Relaxed structures: AgMg(110) on MoC(10−11) (tungsten carbide structure)

The metal film is strained to fit the substrate, and the learned potential PET-MAD placed it. DFT then relaxed the substrate's upper half and the film's two nearest planes, with the rest of the film rigid.

The interface (20 Ag, 35 C, 20 Mg and 35 Mo atoms), relaxed in r2SCAN+rVV10:
110
Lattice="-5.0894 2.7121 0 -7.9627 -10.8484 0 0 0 28.0824" pbc="T T F"
C -12.048 -7.75 5.5
C -8.002 -7.75 5.5
C -9.046 -5.038 5.5
C -5 -5.038 5.5
C -6.044 -2.326 5.5
C -1.998 -2.326 5.5
C -3.042 0.386 5.5
Mo -8.837 -9.629 5.747
Mo -9.88 -6.916 5.747
Mo -5.835 -6.916 5.747
Mo -6.878 -4.204 5.747
Mo -7.922 -1.492 5.747
Mo -3.876 -1.492 5.747
Mo -4.92 1.22 5.747
C -9.83 -8.454 7.317
C -10.874 -5.742 7.317
C -6.828 -5.742 7.317
C -7.871 -3.029 7.317
C -3.826 -3.029 7.317
C -4.869 -0.317 7.317
C -0.824 -0.317 7.317
Mo -11.874 -7.683 7.6
Mo -7.828 -7.683 7.6
Mo -8.872 -4.971 7.6
Mo -4.826 -4.971 7.6
Mo -5.87 -2.259 7.6
Mo -1.824 -2.259 7.6
Mo -2.868 0.453 7.6
C -7.769 -9.217 9.179
C -8.813 -6.505 9.179
C -9.857 -3.793 9.179
C -5.811 -3.793 9.179
C -6.855 -1.081 9.179
C -2.809 -1.081 9.179
C -3.853 1.631 9.179
Mo -9.78 -8.439 9.49
Mo -10.82 -5.725 9.482
Mo -6.775 -5.722 9.48
Mo -7.822 -3.009 9.48
Mo -3.778 -3.005 9.484
Mo -4.823 -0.292 9.49
Mo -0.777 -0.299 9.495
C -10.767 -7.269 11.067
C -6.723 -7.263 11.052
C -7.771 -4.547 11.058
C -3.727 -4.547 11.058
C -4.782 -1.83 11.064
C -5.827 0.889 11.087
C -1.772 0.875 11.087
Mo -8.745 -6.491 11.349
Mo -7.705 -9.204 11.368
Mo -9.794 -3.773 11.353
Mo -5.763 -3.777 11.351
Mo -6.815 -1.06 11.358
Mo -2.776 -1.054 11.386
Mo -3.806 1.658 11.397
C -8.662 -8.024 12.894
C -9.737 -5.306 12.87
C -5.69 -5.296 12.874
C -6.761 -2.617 12.856
C -2.747 -2.604 12.938
C -12.708 -7.984 12.972
C -3.757 0.143 12.966
Mo -6.653 -7.239 13.148
Mo -9.646 -9.949 13.201
Mo -10.646 -7.214 13.169
Mo -7.705 -4.562 13.181
Mo -3.648 -4.545 13.167
Mo -4.766 -1.817 13.174
Mo -5.808 0.882 13.198
Mg -7.345 -9.656 15.312
Ag -5.535 -4.542 15.315
Mg -3.796 0.531 15.306
Ag -10.141 -5.16 15.418
Mg -3.246 -2.687 15.463
Ag -5.921 -1.241 15.649
Ag -9.847 -8.365 15.683
Mg -7.705 -6.412 15.666
Mg -8.059 -3.178 15.699
Ag -1.315 -0.696 15.74
Ag -12.097 -8.595 17.768
Mg -5.328 -6.176 17.789
Mg -5.69 -2.995 17.817
Ag -3.618 -1.042 17.794
Mg -9.555 -9.952 17.935
Ag -7.482 -8.106 17.85
Mg -10.009 -6.67 17.858
Ag -7.875 -4.814 17.924
Ag -8.212 -1.554 17.883
Mg -6.154 0.324 17.916
Mg -7.189 -9.707 20.176
Ag -9.733 -8.351 20.176
Mg -7.632 -6.453 20.176
Ag -10.177 -5.097 20.176
Ag -5.53 -4.554 20.176
Mg -8.075 -3.198 20.176
Mg -3.429 -2.656 20.176
Ag -5.974 -1.3 20.176
Ag -1.327 -0.758 20.176
Mg -3.872 0.599 20.176
Mg -9.512 -9.979 22.5
Ag -12.056 -8.623 22.5
Ag -7.41 -8.08 22.5
Mg -9.955 -6.724 22.5
Mg -5.309 -6.182 22.5
Ag -7.854 -4.826 22.5
Ag -3.207 -4.283 22.5
Mg -5.752 -2.927 22.5
Ag -3.651 -1.029 22.5
Mg -6.195 0.327 22.5

The strained film alone (20 Ag and 20 Mg atoms), relaxed in r2SCAN+rVV10:
40
Lattice="-5.0894 2.7121 0 -7.9627 -10.8484 0 0 0 28.0824" pbc="T T F"
Mg -7.191 -9.709 15.455
Mg -7.634 -6.455 15.459
Mg -8.063 -3.203 15.461
Mg -3.435 -2.657 15.454
Mg -3.874 0.604 15.451
Ag -9.737 -8.348 15.634
Ag -10.182 -5.092 15.647
Ag -5.524 -4.59 15.617
Ag -5.972 -1.296 15.635
Ag -1.326 -0.757 15.632
Ag -12.056 -8.623 17.835
Ag -7.405 -8.079 17.833
Ag -7.852 -4.825 17.832
Ag -3.209 -4.287 17.829
Ag -3.651 -1.027 17.83
Mg -9.51 -9.978 17.873
Mg -9.951 -6.728 17.879
Mg -5.306 -6.18 17.87
Mg -5.753 -2.921 17.88
Mg -6.198 0.329 17.875
Mg -7.189 -9.707 20.176
Ag -9.733 -8.351 20.176
Mg -7.632 -6.453 20.176
Ag -10.177 -5.097 20.176
Ag -5.53 -4.554 20.176
Mg -8.075 -3.198 20.176
Mg -3.429 -2.656 20.176
Ag -5.974 -1.3 20.176
Ag -1.327 -0.758 20.176
Mg -3.872 0.599 20.176
Mg -9.512 -9.979 22.5
Ag -12.056 -8.623 22.5
Ag -7.41 -8.08 22.5
Mg -9.955 -6.724 22.5
Mg -5.309 -6.182 22.5
Ag -7.854 -4.826 22.5
Ag -3.207 -4.283 22.5
Mg -5.752 -2.927 22.5
Ag -3.651 -1.029 22.5
Mg -6.195 0.327 22.5

The substrate's slab alone (35 C and 35 Mo atoms), relaxed in r2SCAN+rVV10:
70
Lattice="-5.0894 2.7121 0 -7.9627 -10.8484 0 0 0 28.0824" pbc="T T F"
C -12.048 -7.75 5.5
C -8.002 -7.75 5.5
C -9.046 -5.038 5.5
C -5 -5.038 5.5
C -6.044 -2.326 5.5
C -1.998 -2.326 5.5
C -3.042 0.386 5.5
Mo -8.837 -9.629 5.747
Mo -9.88 -6.916 5.747
Mo -5.835 -6.916 5.747
Mo -6.878 -4.204 5.747
Mo -7.922 -1.492 5.747
Mo -3.876 -1.492 5.747
Mo -4.92 1.22 5.747
C -9.83 -8.454 7.317
C -10.874 -5.742 7.317
C -6.828 -5.742 7.317
C -7.871 -3.029 7.317
C -3.826 -3.029 7.317
C -4.869 -0.317 7.317
C -0.824 -0.317 7.317
Mo -11.874 -7.683 7.6
Mo -7.828 -7.683 7.6
Mo -8.872 -4.971 7.6
Mo -4.826 -4.971 7.6
Mo -5.87 -2.259 7.6
Mo -1.824 -2.259 7.6
Mo -2.868 0.453 7.6
C -7.769 -9.217 9.179
C -8.813 -6.505 9.179
C -9.857 -3.793 9.179
C -5.811 -3.793 9.179
C -6.855 -1.081 9.179
C -2.809 -1.081 9.179
C -3.853 1.631 9.179
Mo -9.773 -8.431 9.494
Mo -10.817 -5.719 9.493
Mo -6.771 -5.719 9.494
Mo -7.815 -3.007 9.494
Mo -3.769 -3.007 9.494
Mo -4.813 -0.295 9.493
Mo -0.767 -0.295 9.494
C -10.765 -7.256 11.086
C -6.719 -7.256 11.086
C -7.763 -4.543 11.086
C -3.717 -4.543 11.086
C -4.761 -1.831 11.086
C -5.804 0.881 11.086
C -1.759 0.881 11.086
Mo -7.706 -9.192 11.364
Mo -8.749 -6.48 11.364
Mo -9.793 -3.768 11.364
Mo -5.747 -3.768 11.364
Mo -6.791 -1.056 11.364
Mo -2.745 -1.056 11.364
Mo -3.789 1.656 11.364
C -12.741 -8.016 12.939
C -8.696 -8.016 12.939
C -9.739 -5.304 12.939
C -5.693 -5.304 12.939
C -6.737 -2.592 12.939
C -2.691 -2.592 12.939
C -3.735 0.12 12.939
Mo -9.647 -9.941 13.157
Mo -10.691 -7.229 13.157
Mo -6.645 -7.229 13.157
Mo -7.688 -4.516 13.157
Mo -3.643 -4.516 13.157
Mo -4.686 -1.804 13.157
Mo -5.73 0.908 13.157

The strained film alone (20 Ag and 20 Mg atoms), relaxed in r2SCAN+rVV10:
40
Lattice="-5.0894 2.7121 0 -7.9627 -10.8484 0 0 0 28.0824" pbc="T T F"
Mg -7.626 -9.274 15.174
Mg -8.069 -6.019 15.174
Mg -8.513 -2.764 15.174
Mg -3.866 -2.222 15.174
Mg -4.31 1.032 15.174
Ag -10.171 -7.917 15.413
Ag -5.525 -7.374 15.413
Ag -5.968 -4.12 15.413
Ag -6.411 -0.865 15.413
Ag -1.765 -0.323 15.413
Ag -12.491 -8.188 17.538
Ag -7.844 -7.645 17.538
Ag -8.288 -4.391 17.538
Ag -3.641 -3.848 17.538
Ag -4.085 -0.594 17.538
Mg -9.946 -9.545 17.65
Mg -10.389 -6.29 17.65
Mg -5.743 -5.748 17.65
Mg -6.186 -2.493 17.65
Mg -1.54 -1.951 17.65
Mg -7.624 -9.273 19.932
Ag -10.168 -7.918 19.932
Ag -5.522 -7.375 19.932
Mg -8.067 -6.019 19.932
Ag -5.965 -4.121 19.932
Mg -8.51 -2.764 19.932
Mg -3.864 -2.222 19.932
Ag -6.409 -0.866 19.932
Ag -1.762 -0.324 19.932
Mg -4.307 1.032 19.932
Mg -9.947 -9.545 22.257
Ag -12.492 -8.189 22.257
Ag -7.845 -7.646 22.257
Mg -10.39 -6.29 22.257
Mg -5.744 -5.748 22.257
Ag -8.289 -4.392 22.257
Ag -3.642 -3.849 22.257
Mg -6.187 -2.493 22.257
Mg -1.541 -1.951 22.257
Ag -4.086 -0.595 22.257
